Relaxed surfaces of Na2Si2O5 (Pbcm)

Miller indices refer to the conventional cell with roughly a = 6.6 Å, b = 5.0 Å, c = 15.1 Å. A slab's termination, or an adsorbate's site, needn't be the most stable one. Unless it was free, the lattice is the bulk crystal's, which may come from another functional.

A (100) slab (24 Na, 60 O and 24 Si atoms), relaxed in r2SCAN with the first 36 atoms held:
108
Lattice="4.9847 0 0 0 15.2633 0 0 0 32.7813" pbc="T T F"
Na 2.568 1.059 14.091
Na 2.568 6.573 14.091
Na 4.909 8.69 14.091
Na 4.909 14.205 14.091
O 4.909 1.243 14.284
O 4.909 6.388 14.284
O 2.568 8.875 14.284
O 2.568 14.02 14.284
O 0.024 3.816 14.96
O 2.468 11.447 14.96
Si 0.195 2.272 15.453
Si 0.195 5.359 15.453
Si 2.298 9.904 15.453
Si 2.298 12.991 15.453
O 1.735 2.068 16.003
O 1.735 5.563 16.003
O 0.758 9.7 16.003
O 0.758 13.195 16.003
O 4.227 2.068 16.778
O 4.227 5.563 16.778
O 3.25 9.7 16.778
O 3.25 13.195 16.778
Si 2.687 2.272 17.329
Si 2.687 5.359 17.329
Si 4.79 9.904 17.329
Si 4.79 12.991 17.329
O 2.516 3.816 17.822
O 4.961 11.447 17.822
O 2.417 1.243 18.497
O 2.417 6.388 18.497
O 0.075 8.875 18.497
O 0.075 14.02 18.497
Na 0.075 1.059 18.691
Na 0.075 6.573 18.691
Na 2.417 8.69 18.691
Na 2.417 14.205 18.691
Na 2.562 0.959 7.448
Na 2.562 6.673 7.448
Na 4.915 8.591 7.448
Na 4.915 14.304 7.448
O 4.88 1.246 7.611
O 4.88 6.386 7.611
O 2.597 8.878 7.611
O 2.597 14.017 7.611
O 0.054 3.816 8.274
O 2.439 11.447 8.274
Si 0.192 2.272 8.772
Si 0.192 5.36 8.772
Si 2.3 9.903 8.772
Si 2.3 12.992 8.772
O 1.738 2.042 9.313
O 1.738 5.589 9.313
O 0.755 9.674 9.313
O 0.755 13.221 9.313
O 4.23 2.096 10.109
O 4.23 5.535 10.109
O 3.247 9.728 10.109
O 3.247 13.167 10.109
Si 2.681 2.273 10.644
Si 2.681 5.359 10.644
Si 4.796 9.905 10.644
Si 4.796 12.99 10.644
O 2.474 3.816 11.124
O 0.018 11.447 11.124
O 2.419 1.244 11.815
O 2.419 6.388 11.815
O 0.073 8.875 11.815
O 0.073 14.02 11.815
Na 0.074 1.061 12.01
Na 0.074 6.571 12.01
Na 2.419 8.693 12.01
Na 2.419 14.202 12.01
Na 2.566 1.061 20.771
Na 2.566 6.571 20.771
Na 4.911 8.693 20.771
Na 4.911 14.202 20.771
O 4.912 1.244 20.967
O 4.912 6.388 20.967
O 2.565 8.875 20.967
O 2.565 14.02 20.967
O 4.966 3.816 21.657
O 2.511 11.447 21.657
Si 0.189 2.273 22.138
Si 0.189 5.359 22.138
Si 2.303 9.905 22.138
Si 2.303 12.99 22.138
O 1.738 2.096 22.672
O 1.738 5.535 22.672
O 0.755 9.728 22.672
O 0.755 13.167 22.672
O 4.23 2.042 23.468
O 4.23 5.589 23.468
O 3.247 9.674 23.468
O 3.247 13.221 23.468
Si 2.684 2.272 24.01
Si 2.684 5.36 24.01
Si 4.793 9.903 24.01
Si 4.793 12.992 24.01
O 2.546 3.816 24.507
O 4.931 11.447 24.507
O 2.388 1.246 25.17
O 2.388 6.386 25.17
O 0.105 8.878 25.17
O 0.105 14.017 25.17
Na 0.069 0.959 25.333
Na 0.069 6.673 25.333
Na 2.423 8.591 25.333
Na 2.423 14.304 25.333
